Relaxed structures from a DFT study of interstitial F in amorphous InGaZnO4 of low density (5.53 g/cm³)

They can include metastable forms and reference structures, such as a clean host or a free molecule. Learned potentials proposed many of the starting structures, and made any amorphous part.

A periodic cell (FGa24In24O96Zn24, charge -1), relaxed in r2SCAN:
169
Lattice="12.9385 0 0 0 12.9385 0 0 0 12.9385" pbc="T T T"
O 9.147 11.668 0.04
O 10.438 4.252 0.082
O 1.003 8.076 0.296
Ga 7.354 11.199 0.302
O 3.958 9.949 0.437
Ga 3.082 0.495 0.587
O 9.727 7.223 0.582
O 5.605 2.237 0.794
O 1.277 0.046 0.88
O 7.441 5.12 0.869
O 2.176 5.287 0.904
Ga 9.407 0.396 0.966
Zn 0.705 1.86 0.968
O 2.784 2.328 1.191
O 5.54 7.598 1.323
O 11.263 0.092 1.402
O 12.818 3.474 1.383
In 12.784 11.457 1.399
In 4.023 6.152 1.585
Zn 10.79 8.294 1.593
O 4.312 12.637 1.629
Zn 6.302 3.821 1.701
O 1.665 10.228 1.683
O 7.674 12.929 1.77
O 6.842 10.405 1.93
In 10.831 3.554 2.012
Ga 0.857 4.861 2.128
In 8.588 6.299 2.137
O 11.886 9.609 2.188
In 1.04 8.234 2.394
In 3.634 10.788 2.364
In 5.856 0.853 2.553
O 9.731 1.865 2.567
O 12.857 6.396 2.559
Ga 6.279 8.791 2.578
O 4.619 4.428 2.781
Ga 3.238 3.125 2.851
O 2.887 7.323 2.887
O 9.21 4.522 3.005
Zn 11.03 0.296 3.33
O 6.879 2.701 3.28
O 10.252 7.245 3.307
Zn 7.712 11.636 3.334
O 7.41 7.538 3.372
O 1.73 3.949 3.519
O 4.25 1.842 3.7
Ga 8.658 2.903 3.74
O 4.841 9.435 3.659
O 12.584 11.739 3.699
O 11.789 4.238 3.8
Ga 11.565 6.075 3.905
Ga 12.091 9.994 4.034
O 3.423 11.734 4.229
O 0.57 8.859 4.313
O 6.209 12.598 4.318
Zn 3.917 7.753 4.377
Zn 9.134 8.461 4.427
O 9.615 12.472 4.423
O 8.088 10.116 4.49
O 1.545 1.191 4.605
Ga 3.272 0.561 4.661
In 0.239 2.905 4.707
In 5.59 3.588 4.748
O 11.787 1.321 4.9
Zn 5.057 10.894 5.034
O 10.744 9.729 5.234
Zn 6.981 6.732 5.269
O 7.125 4.827 5.392
O 9.06 2.6 5.492
In 0.24 12.688 5.542
O 12.051 6.497 5.615
Ga 9.214 11.063 5.579
O 3.787 3.797 5.715
O 5.147 7.121 5.671
Zn 0.698 7.655 5.802
O 8.608 7.426 5.979
In 10.062 0.879 6.142
O 2.5 6.94 6.155
Zn 2.551 5.056 6.303
In 6.28 0.287 6.4
O 3.961 0.79 6.381
O 6.195 2.411 6.477
O 0.015 3.906 6.544
O 1.609 11.497 6.63
O 8.342 12.63 6.707
O 5.605 11.239 6.817
O 11.474 11.966 6.803
In 8.087 3.79 6.935
Ga 11.769 5.32 6.985
Ga 4.089 7.417 7.133
O 0.248 8.79 7.287
O 9.179 10.179 7.305
O 0.653 0.937 7.447
O 3.927 9.221 7.355
In 11.418 9.888 7.367
In 4.243 2.736 7.472
Ga 8.812 8.312 7.503
O 10.146 4.769 7.628
In 2.578 0.035 7.775
Zn 12.573 2.552 7.859
In 1.964 9.901 7.862
O 10.914 1.504 8.012
O 2.575 4.284 8.088
O 10.526 8.095 8.236
Zn 8.239 11.543 8.309
O 12.777 5.947 8.419
Ga 4.973 10.456 8.445
F 5.816 0.399 8.607
O 8.121 2.473 8.632
O 7.43 8.089 8.661
In 12.252 12.724 8.702
O 7.72 5.054 8.782
O 4.481 6.662 8.812
O 3.234 1.584 8.991
Zn 0.2 7.724 9.02
O 3.334 11.366 8.958
O 5.24 3.747 9.059
Ga 1.129 4.849 9.077
Zn 6.468 6.484 9.25
O 12.501 10.674 9.157
O 1.998 8.394 9.287
O 6.608 11.023 9.347
Ga 9.529 5.058 9.365
O 0.25 3.302 9.646
In 9.639 1.535 9.716
Ga 6.885 3.3 9.726
Zn 3.757 4.731 9.787
O 8.546 12.661 9.899
Ga 3.585 7.91 10.011
O 0.97 0.013 10.134
Ga 10.421 8.202 10.094
O 4.928 9.208 10.063
O 2.159 5.75 10.319
In 7.32 9.262 10.345
Ga 6.726 12.728 10.286
O 10.12 3.543 10.401
O 11.042 0.122 10.47
Zn 4.472 1.706 10.532
In 1.709 1.944 10.525
O 9.887 6.464 10.52
O 9.432 9.709 10.457
O 6.355 1.661 10.71
O 12.186 8.376 10.653
Zn 2.591 11.854 10.731
Ga 12.842 10.1 10.912
O 3.276 3.221 11.139
O 6.356 7.016 11.205
Zn 9.897 11.527 11.218
O 7.303 4.15 11.325
O 1.683 10.312 11.408
In 11.95 3.636 11.533
Zn 12.552 0.061 11.729
O 3.276 0.485 11.688
O 12.533 5.579 11.823
O 3.313 7.738 11.869
O 0.108 1.942 12.011
O 6.435 12.375 12.092
In 1.487 6.372 12.161
Zn 8.839 3.53 12.28
Ga 6.498 5.537 12.26
Zn 10.751 6.168 12.322
O 7.035 9.591 12.313
O 12.113 11.162 12.251
In 5.236 8.589 12.408
Zn 6.885 1.296 12.628
O 8.839 1.623 12.582
Zn 4.017 3.332 12.896
O 4.817 5.082 12.877
Ga 2.289 9.374 12.855

A periodic cell (FGa24In24O96Zn24, charge -1), relaxed in HSE06:
169
Lattice="12.9385 0 0 0 12.9385 0 0 0 12.9385" pbc="T T T"
O 9.129 11.661 0.03
O 10.446 4.234 0.075
O 1.038 8.056 0.305
Ga 7.348 11.175 0.285
O 3.958 9.922 0.446
Ga 3.072 0.485 0.586
O 9.743 7.206 0.603
O 5.605 2.223 0.81
O 1.267 0.048 0.884
Zn 0.724 1.879 0.949
O 7.427 5.128 0.889
O 2.173 5.287 0.916
Ga 9.393 0.376 0.972
O 2.785 2.318 1.2
O 5.519 7.586 1.335
O 11.236 0.06 1.415
O 12.811 3.472 1.401
In 12.781 11.459 1.399
In 4.021 6.13 1.611
Zn 10.796 8.289 1.617
O 4.304 12.63 1.626
Zn 6.292 3.814 1.713
O 1.665 10.224 1.677
O 7.668 12.926 1.784
O 6.864 10.378 1.912
In 10.828 3.557 2.01
Ga 0.853 4.855 2.138
In 8.594 6.294 2.138
O 11.889 9.621 2.188
In 1.064 8.227 2.394
In 3.623 10.789 2.356
In 5.848 0.849 2.556
O 9.745 1.877 2.581
O 12.875 6.399 2.571
Ga 6.277 8.781 2.571
O 4.612 4.415 2.799
Ga 3.237 3.116 2.862
O 2.896 7.312 2.894
O 9.212 4.521 2.998
Zn 11.035 0.298 3.336
O 6.88 2.697 3.295
O 10.259 7.238 3.316
Zn 7.695 11.621 3.326
O 7.415 7.533 3.36
O 1.724 3.93 3.52
O 4.843 9.447 3.641
O 4.242 1.829 3.702
Ga 8.663 2.906 3.742
O 12.598 11.742 3.709
O 11.796 4.245 3.787
Ga 11.579 6.079 3.907
Ga 12.111 9.997 4.029
O 3.415 11.74 4.213
O 0.578 8.851 4.299
O 6.202 12.598 4.312
Zn 3.922 7.779 4.378
Zn 9.139 8.455 4.436
O 9.635 12.484 4.446
O 8.121 10.125 4.478
O 1.536 1.197 4.634
Ga 3.258 0.559 4.666
In 0.225 2.908 4.709
In 5.604 3.571 4.762
O 11.79 1.325 4.908
Zn 5.044 10.913 5.025
O 10.769 9.737 5.235
Zn 6.982 6.724 5.268
O 7.114 4.819 5.422
O 9.058 2.613 5.497
O 12.061 6.486 5.617
Ga 9.244 11.063 5.569
In 0.23 12.693 5.55
O 3.818 3.797 5.734
O 5.152 7.137 5.67
Zn 0.697 7.659 5.804
O 8.591 7.448 5.991
In 10.056 0.891 6.131
O 2.511 6.948 6.159
Zn 2.595 5.068 6.315
In 6.285 0.284 6.388
O 3.949 0.788 6.382
O 6.193 2.391 6.476
O 12.922 3.892 6.541
O 1.603 11.506 6.629
O 8.338 12.651 6.697
O 5.603 11.254 6.811
O 11.482 11.964 6.808
In 8.092 3.792 6.944
Ga 11.77 5.319 6.99
Ga 4.099 7.435 7.128
O 0.254 8.814 7.281
O 3.933 9.239 7.329
O 9.184 10.194 7.293
In 11.425 9.899 7.366
O 0.645 0.922 7.464
In 4.256 2.72 7.473
Ga 8.814 8.335 7.507
O 10.144 4.783 7.636
In 2.57 0.04 7.765
In 1.983 9.902 7.829
Zn 12.575 2.543 7.861
O 10.909 1.495 7.996
O 2.568 4.289 8.09
O 10.525 8.126 8.237
Zn 8.231 11.562 8.286
O 12.789 5.956 8.41
Ga 4.969 10.475 8.433
F 5.816 0.408 8.607
O 8.123 2.494 8.64
O 7.457 8.093 8.686
In 12.245 12.72 8.702
O 7.718 5.054 8.792
O 4.484 6.677 8.801
O 3.323 11.373 8.94
O 3.22 1.585 8.979
Zn 0.208 7.742 9.014
O 5.235 3.729 9.061
Ga 1.126 4.855 9.078
O 12.462 10.685 9.17
Zn 6.474 6.498 9.264
O 2.016 8.403 9.254
O 6.611 11.042 9.334
Ga 9.522 5.056 9.369
O 0.254 3.307 9.643
In 9.646 1.54 9.682
Ga 6.879 3.3 9.736
Zn 3.745 4.718 9.776
O 8.549 12.68 9.883
Ga 3.598 7.931 9.992
O 4.943 9.22 10.021
O 0.961 0.024 10.136
Ga 10.415 8.213 10.091
O 2.15 5.739 10.331
In 7.303 9.294 10.331
Ga 6.736 12.74 10.281
O 10.128 3.534 10.395
O 11.037 0.137 10.458
Zn 4.459 1.692 10.523
In 1.704 1.946 10.514
O 9.901 6.467 10.51
O 9.416 9.707 10.464
O 12.179 8.39 10.645
O 6.345 1.658 10.713
Zn 2.573 11.853 10.717
Ga 12.833 10.11 10.914
O 3.27 3.204 11.139
O 6.323 6.99 11.223
Zn 9.881 11.54 11.205
O 7.306 4.145 11.334
O 1.676 10.306 11.405
In 11.953 3.643 11.524
Zn 12.545 0.073 11.719
O 3.268 0.474 11.691
O 12.543 5.569 11.839
O 3.32 7.752 11.839
O 0.11 1.961 12.001
O 6.445 12.361 12.078
In 1.495 6.356 12.168
Zn 8.852 3.504 12.269
Ga 6.491 5.518 12.278
Zn 10.744 6.155 12.316
O 7.005 9.577 12.293
O 12.125 11.174 12.255
In 5.231 8.556 12.421
Zn 6.875 1.278 12.634
O 8.823 1.614 12.615
Ga 2.293 9.37 12.845
Zn 4.007 3.321 12.899
O 4.819 5.062 12.914
